Relaxed structures: I4/mcm CuAl2(211) on P63/mmc TlInS2(0001)

2 cells of CuAl2(211) on 6 of TlInS2(0001), with [01-1] along [11-20]; the film is strained by +4.5% and −0.2% in the plane and −1.8% along its normal. The learned potential PET-MAD placed the film on the substrate, for up to three pairs of terminations. DFT then relaxed up to 6 Å on each side of the interface, with the rest of the substrate held and the rest of the film rigid, and the same atoms of each slab alone.

The interface (40 Al, 20 Cu, 18 In, 36 S and 18 Tl atoms), relaxed in r2SCAN+rVV10:
132
Lattice="-7.6843 0 0 -1.9211 -9.9822 0 0 0 48" pbc="T T F"
Tl -7.653 -8.852 7.05
Tl -1.889 -5.525 7.05
Tl -3.81 -2.198 7.05
S -5.779 -7.77 9.026
S -1.906 -7.753 8.988
S -7.7 -4.443 9.026
S -3.827 -4.425 8.988
S -5.748 -1.098 8.988
S -1.936 -1.115 9.026
In -5.744 -9.97 10.446
In -3.861 -6.663 10.447
In -7.665 -6.643 10.446
In -5.782 -3.336 10.447
In -1.902 -3.315 10.446
In -0.019 -0.008 10.447
S -7.707 -8.884 11.887
S -3.827 -8.861 11.891
S -1.944 -5.557 11.887
S -5.747 -5.534 11.891
S -7.669 -2.207 11.891
S -3.865 -2.229 11.887
Tl -5.763 -7.764 14.164
Tl -1.921 -7.764 14.164
Tl -7.684 -4.436 14.164
Tl -3.842 -4.436 14.164
Tl -5.763 -1.109 14.164
Tl -1.921 -1.109 14.164
S -7.684 -8.873 16.436
S -3.842 -8.873 16.436
S -5.763 -5.546 16.436
S -1.921 -5.546 16.436
S -7.684 -2.218 16.436
S -3.842 -2.218 16.436
In -7.684 -6.655 17.88
In -3.842 -6.655 17.88
In -5.763 -3.327 17.88
In -1.921 -3.327 17.88
In -3.842 0 17.88
In 0 0 17.88
S -5.763 -7.764 19.324
S -1.921 -7.764 19.324
S -7.684 -4.436 19.324
S -3.842 -4.436 19.324
S -5.763 -1.109 19.324
S -1.921 -1.109 19.324
Tl -7.684 -8.873 21.597
Tl -3.842 -8.873 21.597
Tl -5.763 -5.546 21.597
Tl -1.921 -5.546 21.597
Tl -7.684 -2.218 21.597
Tl -3.842 -2.218 21.597
S -5.759 -7.773 23.85
S -1.912 -7.762 23.867
S -7.691 -4.448 23.855
S -3.823 -4.425 23.871
S -5.751 -1.085 23.87
S -1.916 -1.107 23.87
In -5.728 -9.963 25.299
In -7.672 -6.666 25.258
In -3.85 -6.675 25.32
In -5.781 -3.321 25.303
In -1.889 -3.313 25.288
In -0.009 -0.012 25.36
S -5.766 -5.546 26.717
S -3.85 -2.207 26.75
S -7.673 -8.858 26.767
S -3.82 -8.855 26.77
S -1.931 -5.542 26.772
S -7.666 -2.228 26.76
Tl -3.909 -4.511 28.481
Tl -5.712 -1.149 28.639
Tl -1.831 -7.757 28.679
Cu -4.86 -8.773 30.828
Cu -3.901 -3.731 30.886
Al -7.669 -5.552 31.21
Al -6.664 -0.488 31.312
Al -4.826 -6.262 31.407
Al -1.617 -3.019 31.443
Al -3.799 -1.221 31.358
Al -2.624 -7.985 31.491
Al -7.071 -8.242 31.584
Al -6.153 -3.364 31.655
Cu -2.446 -5.395 31.914
Cu -1.458 -0.396 31.878
Cu -7.72 -1.961 33.033
Cu -8.691 -6.951 33.053
Al -4.83 -8.823 33.32
Al -3.873 -3.827 33.331
Al -5.34 -1.106 33.642
Al -6.333 -6.073 33.652
Al -0.904 -4.385 33.73
Al -1.861 -9.396 33.758
Al -3.365 -6.57 33.975
Al -2.396 -1.582 33.951
Cu -7.201 -8.491 34.154
Cu -6.241 -3.485 34.187
Cu -4.812 -5.015 35.395
Cu -3.85 -0.016 35.398
Al -8.665 -6.925 35.596
Al -7.702 -1.936 35.594
Al -3.412 -9.136 35.903
Al -2.451 -4.145 35.903
Al -5.68 -7.462 35.977
Al -4.719 -2.471 35.977
Al -8.131 -9.689 36.25
Al -7.17 -4.698 36.25
Cu -3.337 -6.592 36.478
Cu -2.377 -1.601 36.478
Cu -1.895 -8.139 37.659
Cu -0.934 -3.148 37.659
Al -4.778 -5.051 37.909
Al -3.817 -0.06 37.909
Al -7.243 -7.251 38.139
Al -6.283 -2.26 38.139
Al -1.819 -5.542 38.206
Al -0.858 -0.551 38.206
Al -4.265 -7.791 38.507
Al -3.305 -2.8 38.507
Cu -8.085 -9.697 38.778
Cu -7.125 -4.706 38.778
Cu -5.697 -6.281 40.017
Cu -4.736 -1.29 40.017
Al -1.977 -8.336 40.235
Al -1.016 -3.345 40.235
Al -6.478 -8.694 40.389
Al -5.518 -3.703 40.389
Al -3.298 -5.545 40.514
Al -2.337 -0.553 40.514
Al -8.158 -6.085 40.609
Al -7.197 -1.094 40.609
Cu -4.231 -7.997 40.977
Cu -3.271 -3.006 40.977

The strained slab of I4/mcm CuAl2(211) alone (40 Al and 20 Cu atoms), relaxed in r2SCAN+rVV10:
60
Lattice="-7.6843 0 0 -1.9211 -9.9822 0 0 0 24" pbc="T T F"
Cu -4.834 -8.723 6.946
Cu -3.874 -3.732 6.946
Al -7.601 -5.491 7.336
Al -6.639 -0.499 7.338
Al -4.801 -6.206 7.413
Al -3.84 -1.215 7.413
Al -2.57 -7.994 7.515
Al -1.61 -3.003 7.515
Al -7.064 -8.232 7.649
Al -6.104 -3.243 7.649
Cu -2.422 -5.394 7.91
Cu -1.461 -0.402 7.909
Cu -8.675 -6.937 9.11
Cu -7.714 -1.946 9.109
Al -4.812 -8.834 9.398
Al -3.851 -3.843 9.398
Al -6.296 -6.092 9.712
Al -5.335 -1.102 9.712
Al -1.86 -9.377 9.8
Al -0.899 -4.386 9.8
Al -3.339 -6.571 10.02
Al -2.378 -1.579 10.019
Cu -7.187 -8.487 10.219
Cu -6.226 -3.495 10.22
Cu -4.801 -5.019 11.461
Cu -3.84 -0.028 11.461
Al -8.648 -6.934 11.656
Al -7.687 -1.943 11.655
Al -3.396 -9.149 11.969
Al -5.664 -7.475 12.043
Al -2.435 -4.158 11.969
Al -4.703 -2.483 12.043
Al -8.114 -9.702 12.316
Al -7.154 -4.711 12.316
Cu -3.321 -6.604 12.544
Cu -2.361 -1.613 12.544
Cu -1.879 -8.152 13.725
Cu -0.918 -3.161 13.725
Al -4.762 -5.064 13.975
Al -3.801 -0.072 13.975
Al -7.227 -7.264 14.205
Al -6.267 -2.272 14.205
Al -1.803 -5.555 14.272
Al -0.842 -0.564 14.272
Al -4.249 -7.804 14.573
Al -3.289 -2.813 14.573
Cu -8.069 -9.71 14.844
Cu -7.109 -4.719 14.844
Cu -5.681 -6.294 16.082
Cu -4.72 -1.303 16.082
Al -1.961 -8.349 16.301
Al -1 -3.358 16.301
Al -6.462 -8.707 16.455
Al -5.502 -3.715 16.455
Al -3.282 -5.557 16.58
Al -2.321 -0.566 16.58
Al -8.142 -6.098 16.675
Al -7.181 -1.107 16.675
Cu -4.215 -8.01 17.043
Cu -3.255 -3.018 17.043
